Relaxed surfaces of MoBi23As8Te24 (Cm)

Miller indices refer to the conventional cell with roughly a = 17.5 Å, b = 17.2 Å, c = 12.2 Å, beta = 90.6°. A slab's termination, or an adsorbate's site, needn't be the most stable one. Unless it was free, the lattice is the bulk crystal's, which may come from another functional.

A (001) slab (16 As, 46 Bi, 2 Mo and 48 Te atoms), relaxed in r2SCAN+rVV10 with the first 64 atoms held:
112
Lattice="17.2887 0 0 0 17.5287 0 0 0 24.0784" pbc="T T F"
Bi 0 0.766 10.201
Bi 8.644 9.53 10.201
Te 6.481 3.236 10.312
Te 10.808 3.236 10.312
Bi 4.334 5.347 10.281
Bi 8.644 5.344 10.293
Bi 12.955 5.347 10.281
Bi 0 5.353 10.321
Te 2.163 12 10.312
Te 15.125 12 10.312
Bi 0 14.108 10.293
Bi 4.31 14.111 10.281
Bi 8.644 14.117 10.321
Bi 12.978 14.111 10.281
Te 2.17 3.253 10.382
Te 15.118 3.253 10.382
As 6.501 7.646 10.419
As 10.788 7.646 10.419
Te 6.474 12.017 10.382
Te 10.815 12.017 10.382
As 2.144 16.41 10.419
As 15.145 16.41 10.419
As 2.161 7.64 10.472
As 15.128 7.64 10.472
As 6.483 16.405 10.472
As 10.805 16.405 10.472
Bi 8.644 0.748 10.694
Bi 4.319 0.758 10.655
Bi 12.969 0.758 10.655
Bi 0 9.513 10.694
Bi 4.325 9.522 10.655
Bi 12.964 9.522 10.655
As 4.311 1.011 13.527
As 8.644 0.998 13.544
As 12.977 1.011 13.527
As 0 9.763 13.544
As 4.333 9.776 13.527
As 12.956 9.776 13.527
Te 0 5.419 13.631
Te 4.325 5.4 13.635
Te 8.644 5.4 13.595
Te 12.964 5.4 13.635
Te 0 14.165 13.595
Te 4.319 14.165 13.635
Te 8.644 14.183 13.631
Te 12.969 14.165 13.635
Bi 6.48 3.264 13.746
Bi 10.809 3.264 13.746
Bi 6.528 7.919 13.667
Bi 10.761 7.919 13.667
Bi 2.164 12.028 13.746
Bi 15.124 12.028 13.746
Bi 2.117 16.683 13.667
Bi 15.172 16.683 13.667
Bi 2.158 3.282 13.767
Bi 15.131 3.282 13.767
Bi 2.173 7.873 13.76
Bi 15.116 7.873 13.76
Bi 6.486 12.046 13.767
Bi 10.802 12.046 13.767
Bi 6.471 16.637 13.76
Bi 10.817 16.637 13.76
As 0 1.042 13.942
As 8.644 9.806 13.942
Te 0 1.212 7.408
Te 0 5.511 7.403
Te 4.29 5.483 7.361
Te 8.644 5.488 7.369
Te 12.998 5.483 7.361
Te 8.644 9.977 7.408
Te 4.354 14.247 7.361
Te 12.935 14.247 7.361
Te 0 14.253 7.369
Te 8.644 14.275 7.403
Bi 6.408 7.687 7.605
Bi 10.88 7.687 7.605
Bi 2.236 16.452 7.605
Bi 15.053 16.452 7.605
Te 4.323 1.232 7.694
Te 12.966 1.232 7.694
Te 8.644 1.257 7.709
Bi 2.133 7.808 7.672
Bi 15.156 7.808 7.672
Te 0 10.022 7.709
Te 4.321 9.996 7.694
Te 12.967 9.996 7.694
Bi 6.511 16.573 7.672
Bi 10.777 16.573 7.672
Mo 0 1.004 16.441
Bi 4.286 1.036 16.394
Bi 8.644 1.013 16.422
Bi 13.003 1.036 16.394
Bi 0 9.777 16.422
Bi 4.358 9.8 16.394
Mo 8.644 9.768 16.441
Bi 12.93 9.8 16.394
Te 2.18 7.524 16.641
Te 15.108 7.524 16.641
Te 6.716 7.74 16.607
Te 10.573 7.74 16.607
Te 6.464 16.289 16.641
Te 10.825 16.289 16.641
Te 1.928 16.504 16.607
Te 15.36 16.504 16.607
Te 1.952 3.019 16.744
Te 15.337 3.019 16.744
Te 6.474 3.226 16.692
Te 10.815 3.226 16.692
Te 6.692 11.784 16.744
Te 10.596 11.784 16.744
Te 2.17 11.99 16.692
Te 15.118 11.99 16.692

A (010) slab (16 As, 46 Bi, 2 Mo and 48 Te atoms), relaxed in r2SCAN+rVV10 with the first 70 atoms held:
112
Lattice="12.3056 0 0 0.0919 17.5285 0 0 0 31.9449" pbc="T T F"
Te 1.443 3.272 11.65
Te 7.711 3.324 11.65
Bi 4.41 3.397 11.65
Te 1.575 7.452 11.65
Bi 10.928 7.634 11.65
As 7.683 7.726 11.65
Bi 4.834 7.991 11.65
Te 1.528 12.014 11.65
Te 7.794 12.069 11.65
Bi 4.484 12.153 11.65
Te 1.474 16.261 11.65
As 8.128 16.444 11.65
Mo 10.761 16.452 11.65
Bi 4.387 16.74 11.65
Te 10.716 0.983 13.596
Te 10.895 14.388 13.6
Bi 7.77 0.805 13.767
As 4.523 1.095 13.794
Te 10.815 5.414 13.822
Te 4.439 5.505 13.813
Bi 7.874 5.46 13.815
Bi 7.909 9.614 13.823
Bi 1.748 9.768 13.792
As 4.622 9.865 13.811
Te 10.786 9.959 13.83
Bi 7.941 14.205 13.808
Te 4.556 14.252 13.821
Bi 1.625 1.099 13.866
Te 1.485 12.036 15.941
Bi 10.964 16.386 15.934
Te 1.439 3.272 16.004
Te 7.751 3.323 15.97
Bi 4.398 3.394 15.961
Te 1.575 7.476 15.986
Bi 10.918 7.621 16.011
As 7.666 7.713 15.983
Bi 4.796 7.981 15.975
Te 7.797 12.088 15.975
Bi 4.443 12.159 15.984
Te 1.621 16.241 15.959
As 7.712 16.477 15.962
Bi 4.842 16.746 15.97
Bi 7.863 0.85 18.122
As 4.576 1.1 18.134
Te 10.74 1.195 18.114
Bi 7.895 5.441 18.137
Te 4.51 5.488 18.124
Bi 1.671 9.864 18.079
Bi 7.919 14.224 18.13
Te 10.861 14.178 18.123
Te 4.485 14.27 18.131
Bi 1.702 1.004 18.153
Bi 7.816 9.569 18.178
As 4.569 9.859 18.151
Te 10.85 5.623 18.345
Te 10.762 9.748 18.349
Te 1.482 3.25 20.295
Te 7.748 3.305 20.295
Bi 4.438 3.388 20.295
Te 1.428 7.497 20.295
As 8.082 7.68 20.295
Mo 10.715 7.688 20.295
Bi 4.341 7.976 20.295
Te 1.489 12.037 20.295
Te 7.757 12.088 20.295
Bi 4.456 12.162 20.295
Te 1.621 16.216 20.295
Bi 10.973 16.399 20.295
As 7.729 16.49 20.295
Bi 4.88 16.755 20.295
Te 1.531 7.88 7.051
Te 1.295 3.056 7.245
Te 7.657 3.239 7.27
As 7.604 7.644 7.434
Bi 4.102 3.136 7.498
Bi 11.013 7.63 7.459
Bi 4.865 7.829 7.562
Bi 7.744 5.41 9.213
Te 10.753 9.904 9.303
Bi 7.288 1.19 9.367
Te 10.797 5.448 9.387
Te 4.333 5.498 9.358
Bi 7.802 9.467 9.455
As 4.578 9.781 9.499
Bi 1.171 1.195 9.579
As 4.502 1.286 9.565
Bi 1.748 9.596 9.592
Te 4.687 14.293 9.608
Te 10.608 0.97 9.828
Bi 7.836 14.407 9.826
Te 10.895 14.327 10.044
Te 10.85 5.559 21.895
Bi 7.79 5.642 22.12
Te 10.653 9.728 22.122
Te 4.645 5.529 22.337
Bi 1.702 0.832 22.353
As 4.532 1.016 22.446
Bi 1.217 9.959 22.366
As 4.547 10.051 22.38
Bi 7.756 0.702 22.49
Te 10.707 1.14 22.643
Bi 7.332 9.953 22.579
Te 10.843 14.211 22.557
Te 4.38 14.263 22.587
Bi 7.789 14.174 22.732
Bi 4.147 11.9 24.447
Bi 4.911 16.593 24.383
As 7.649 16.408 24.511
Bi 11.059 16.393 24.486
Te 1.34 11.821 24.699
Te 7.703 12.003 24.675
Te 1.577 16.643 24.893

A (001) slab (16 As, 46 Bi, 2 Mo and 48 Te atoms), relaxed in r2SCAN+rVV10 with the first 32 atoms held:
112
Lattice="17.2887 0 0 0 17.5287 0 0 0 27.1159" pbc="T T F"
As 4.311 1.011 13.527
As 8.644 0.998 13.544
As 12.977 1.011 13.527
As 0 9.763 13.544
As 4.333 9.776 13.527
As 12.956 9.776 13.527
Te 0 5.419 13.631
Te 4.325 5.4 13.635
Te 8.644 5.4 13.595
Te 12.964 5.4 13.635
Te 0 14.165 13.595
Te 4.319 14.165 13.635
Te 8.644 14.183 13.631
Te 12.969 14.165 13.635
Bi 6.48 3.264 13.746
Bi 10.809 3.264 13.746
Bi 6.528 7.919 13.667
Bi 10.761 7.919 13.667
Bi 2.164 12.028 13.746
Bi 15.124 12.028 13.746
Bi 2.117 16.683 13.667
Bi 15.172 16.683 13.667
Bi 2.158 3.282 13.767
Bi 15.131 3.282 13.767
Bi 2.173 7.873 13.76
Bi 15.116 7.873 13.76
Bi 6.486 12.046 13.767
Bi 10.802 12.046 13.767
Bi 6.471 16.637 13.76
Bi 10.817 16.637 13.76
As 0 1.042 13.942
As 8.644 9.806 13.942
Te 0 9.668 7.174
Te 4.31 0.913 7.288
Te 8.644 0.89 7.275
Te 12.978 0.913 7.288
Te 4.277 4.996 7.297
Te 13.012 4.996 7.297
Te 0 5.281 7.287
Te 5.561 9.114 7.302
Te 11.728 9.114 7.302
Te 0 13.87 7.32
Te 0 0.908 7.376
Bi 2.299 7.217 7.39
Bi 14.99 7.217 7.39
Te 4.327 13.862 7.352
Te 8.644 13.892 7.364
Te 12.962 13.862 7.352
Te 8.644 8.748 7.499
Bi 2.161 16.073 7.486
Bi 6.476 16.096 7.49
Bi 10.812 16.096 7.49
Bi 15.127 16.073 7.486
Bi 0 9.349 9.944
Bi 4.589 9.295 9.957
Bi 12.7 9.295 9.957
Bi 4.291 0.602 10.115
Bi 8.644 0.632 10.115
Bi 12.998 0.602 10.115
Bi 4.302 5.197 10.13
Bi 12.986 5.197 10.13
Bi 0 0.608 10.187
As 2.247 7.435 10.169
As 15.042 7.435 10.169
Bi 8.644 9.264 10.334
Bi 0 13.845 10.273
Bi 4.32 13.933 10.299
Bi 12.968 13.933 10.299
Bi 8.644 14.017 10.313
As 2.161 16.153 10.29
As 6.472 16.189 10.295
As 10.816 16.189 10.295
As 15.127 16.153 10.29
Bi 0 5.292 10.363
Te 2.124 3.067 10.547
Te 6.526 3.088 10.475
Te 10.762 3.088 10.475
Te 15.165 3.067 10.547
Te 2.197 11.742 10.509
Te 15.092 11.742 10.509
Bi 8.644 5.267 10.597
Te 6.508 11.826 10.58
Te 10.781 11.826 10.58
As 6.529 7.484 10.911
As 10.76 7.484 10.911
Mo 0 0.98 16.439
Bi 8.644 1.022 16.383
Bi 4.283 1.06 16.374
Bi 13.006 1.06 16.374
Bi 0 9.805 16.388
Bi 4.314 9.816 16.388
Bi 12.975 9.816 16.388
Te 2.166 7.5 16.597
Te 15.122 7.5 16.597
Mo 8.644 9.737 16.571
Te 6.464 16.265 16.601
Te 10.824 16.265 16.601
Te 1.945 16.482 16.572
Te 15.344 16.482 16.572
Te 6.489 3.244 16.687
Te 10.8 3.244 16.687
Te 2.191 11.991 16.719
Te 15.098 11.991 16.719
Te 1.94 2.997 16.763
Te 15.348 2.997 16.763
Te 6.712 11.783 16.77
Te 10.577 11.783 16.77
Te 6.711 7.646 17.011
Te 10.578 7.646 17.011
Bi 7.067 9.363 19.276
Bi 10.222 9.363 19.276
Te 8.644 7.683 21.006

A (100) slab (16 As, 46 Bi, 2 Mo and 48 Te atoms, net moment 0.6 μB), relaxed in r2SCAN+rVV10 with the first 68 atoms held:
112
Lattice="12.3056 0 0 0 17.2887 0 0 0 32.2002" pbc="T T F"
Te 10.649 6.464 11.601
Te 10.649 10.824 11.601
As 4.431 2.144 11.701
Bi 1.533 2.215 11.696
As 4.485 6.483 11.695
As 4.485 10.805 11.695
Bi 1.533 15.073 11.696
As 4.431 15.145 11.701
Te 10.624 1.946 11.812
Bi 1.611 6.503 11.792
Bi 1.611 10.786 11.792
Te 10.624 15.343 11.812
Bi 7.771 6.471 11.945
Bi 7.771 10.817 11.945
Bi 4.204 0 13.584
Bi 4.658 4.319 13.578
Bi 4.697 8.644 13.569
Bi 4.658 12.969 13.578
As 7.528 4.311 13.847
As 7.546 8.644 13.834
As 7.528 12.977 13.847
As 7.944 0 13.88
Mo 10.577 0 13.872
Bi 10.78 4.284 13.938
Bi 10.79 8.644 13.925
Bi 10.78 13.005 13.938
Te 1.29 0 14.063
Te 1.437 4.308 14.083
Te 1.437 8.644 14.108
Te 1.437 12.98 14.083
Te 10.712 1.95 15.936
Te 10.712 15.339 15.936
Te 4.372 2.17 16.072
Bi 7.757 2.158 16.119
Te 4.302 6.481 16.054
Bi 7.736 6.48 16.1
Te 10.678 6.472 16.146
Te 4.302 10.808 16.054
Bi 7.736 10.809 16.1
Te 10.678 10.816 16.146
Te 4.372 15.118 16.072
Bi 7.757 15.131 16.119
Bi 4.3 0 18.171
Bi 4.26 4.334 18.165
Te 7.614 4.325 18.236
Bi 4.272 8.644 18.162
Te 7.574 8.644 18.236
Bi 4.26 12.955 18.165
Te 7.614 12.964 18.236
Te 1.344 0 18.31
Te 7.61 0 18.255
Te 1.301 4.291 18.288
Te 1.305 8.644 18.287
Te 1.301 12.998 18.288
Te 10.603 2.18 20.365
Te 10.603 15.108 20.365
As 4.439 2.161 20.459
Bi 1.487 6.429 20.46
As 4.385 6.501 20.465
As 4.385 10.788 20.465
Bi 1.487 10.86 20.46
As 4.439 15.128 20.459
Bi 1.565 2.142 20.556
Bi 1.565 15.147 20.556
Bi 7.725 2.173 20.71
Bi 7.725 15.116 20.71
Bi 7.632 6.528 20.755
Bi 7.632 10.761 20.755
Te 4.527 2.163 7.254
Te 4.527 15.126 7.254
Bi 4.373 0 9.175
Te 7.591 0 9.481
Bi 4.411 3.976 9.466
Bi 4.411 13.313 9.466
Te 1.355 0 9.571
Te 1.394 4.345 9.571
Te 1.477 8.644 9.601
Te 1.394 12.944 9.571
Te 7.581 4.353 9.66
Te 7.562 8.644 9.72
Te 7.581 12.935 9.66
Bi 4.573 8.644 9.812
Bi 7.624 2.115 11.57
Bi 7.624 15.173 11.57
Te 10.566 6.709 20.689
Te 10.566 10.58 20.689
Bi 4.503 0 22.224
Bi 10.717 0 22.544
Bi 4.519 4.56 22.495
Bi 4.519 12.728 22.495
As 7.409 0 22.691
Bi 4.191 8.644 22.659
As 7.496 4.408 22.784
Bi 10.713 4.469 22.784
Te 1.246 8.644 22.784
Mo 10.586 8.644 22.798
Bi 10.713 12.819 22.784
As 7.496 12.881 22.784
Te 1.339 0 22.946
Te 1.398 4.284 22.888
As 7.942 8.644 22.864
Te 1.398 13.004 22.888
Bi 7.566 2.151 24.553
Bi 7.566 15.138 24.553
Bi 7.55 6.567 24.71
Bi 7.55 10.722 24.71
Te 4.482 6.509 24.815
Te 10.682 6.693 24.78
Te 10.682 10.596 24.78
Te 4.482 10.78 24.815
Te 10.344 2.154 24.939
Te 10.344 15.135 24.939

A (110) slab (16 As, 46 Bi, 2 Mo and 48 Te atoms), relaxed in r2SCAN+rVV10 with the first 56 atoms held:
112
Lattice="12.3056 0 0 0.0919 24.62 0 0 0 24.2018" pbc="T T F"
Bi 4.75 8.55 10.376
Bi 4.796 20.86 10.376
Bi 4.364 2.249 10.516
Bi 4.41 14.559 10.516
Te 1.397 2.16 10.603
Te 7.665 2.197 10.567
Bi 7.828 5.237 10.608
Te 10.77 5.21 10.646
Te 4.393 5.269 10.575
As 7.62 8.364 10.57
Bi 1.625 11.367 10.552
As 4.523 11.415 10.606
Te 1.443 14.47 10.603
Te 7.711 14.507 10.567
Bi 7.874 17.547 10.608
Te 10.815 17.52 10.646
Te 4.439 17.579 10.575
As 7.666 20.674 10.57
Bi 1.671 23.678 10.552
As 4.569 23.725 10.606
Te 1.529 8.198 10.738
Bi 10.872 8.318 10.654
Te 1.575 20.508 10.738
Bi 10.918 20.628 10.654
Bi 7.77 11.227 10.829
Te 10.716 11.474 10.825
Bi 7.816 23.537 10.829
Te 10.762 23.784 10.825
Bi 4.295 11.579 13.455
Bi 4.341 23.889 13.455
Te 10.67 1.897 13.596
Te 7.705 5.23 13.643
Bi 4.352 5.274 13.587
Te 10.716 14.207 13.596
Te 7.751 17.54 13.643
Bi 4.398 17.584 13.587
As 4.477 2.115 13.659
Bi 1.579 2.169 13.707
Te 1.393 5.217 13.703
Te 4.464 8.284 13.657
Bi 7.849 8.259 13.699
Te 10.804 8.535 13.719
As 8.036 11.369 13.663
Mo 10.669 11.374 13.657
As 4.523 14.425 13.659
Bi 1.625 14.479 13.707
Te 1.439 17.527 13.703
Te 4.51 20.594 13.657
Bi 7.895 20.569 13.699
Te 10.85 20.845 13.719
As 8.082 23.679 13.663
Mo 10.715 23.684 13.657
Bi 7.724 1.89 13.843
Te 1.382 11.238 13.791
Bi 7.77 14.2 13.843
Te 1.428 23.548 13.791
Te 1.537 5.1 7.366
Te 1.583 17.41 7.366
Te 10.865 2.139 7.515
Te 4.335 2.189 7.541
Te 10.741 8.426 7.47
Te 1.518 11.336 7.535
Te 10.911 14.449 7.515
Te 4.381 14.499 7.541
Te 10.787 20.736 7.47
Te 1.564 23.646 7.535
Bi 8.028 2.122 7.647
As 4.552 8.298 7.612
Bi 8.074 14.432 7.647
As 4.598 20.608 7.612
Bi 10.981 5.117 7.689
Bi 4.889 5.502 7.685
Bi 11.027 17.427 7.689
Bi 4.935 17.812 7.685
As 7.654 5.344 7.765
Bi 1.72 8.099 7.778
Bi 7.898 8.121 7.799
Te 7.753 11.472 7.781
Bi 4.477 11.561 7.781
As 7.7 17.654 7.765
Bi 1.766 20.409 7.778
Bi 7.944 20.432 7.799
Te 7.799 23.782 7.781
Bi 4.523 23.871 7.781
Bi 4.671 2.436 16.405
As 4.522 5.211 16.416
Bi 7.841 11.234 16.426
Bi 4.717 14.746 16.405
As 4.568 17.521 16.416
Bi 7.887 23.544 16.426
Te 10.826 11.256 16.462
Te 4.546 11.367 16.535
Te 10.872 23.566 16.462
Te 4.592 23.677 16.535
As 7.562 2.14 16.584
Bi 10.848 2.083 16.552
Bi 7.908 4.952 16.587
Bi 1.709 5.291 16.623
Bi 4.338 8.436 16.602
As 7.608 14.45 16.584
Bi 10.894 14.393 16.552
Bi 7.954 17.262 16.587
Bi 1.755 17.601 16.623
Bi 4.384 20.746 16.602
Te 7.797 8.265 16.681
Te 7.843 20.575 16.681
Te 1.484 1.94 16.837
Te 1.53 14.25 16.837
Te 1.482 8.242 16.864
Te 1.528 20.552 16.864
Te 10.691 5.099 17.061
Te 10.737 17.409 17.061
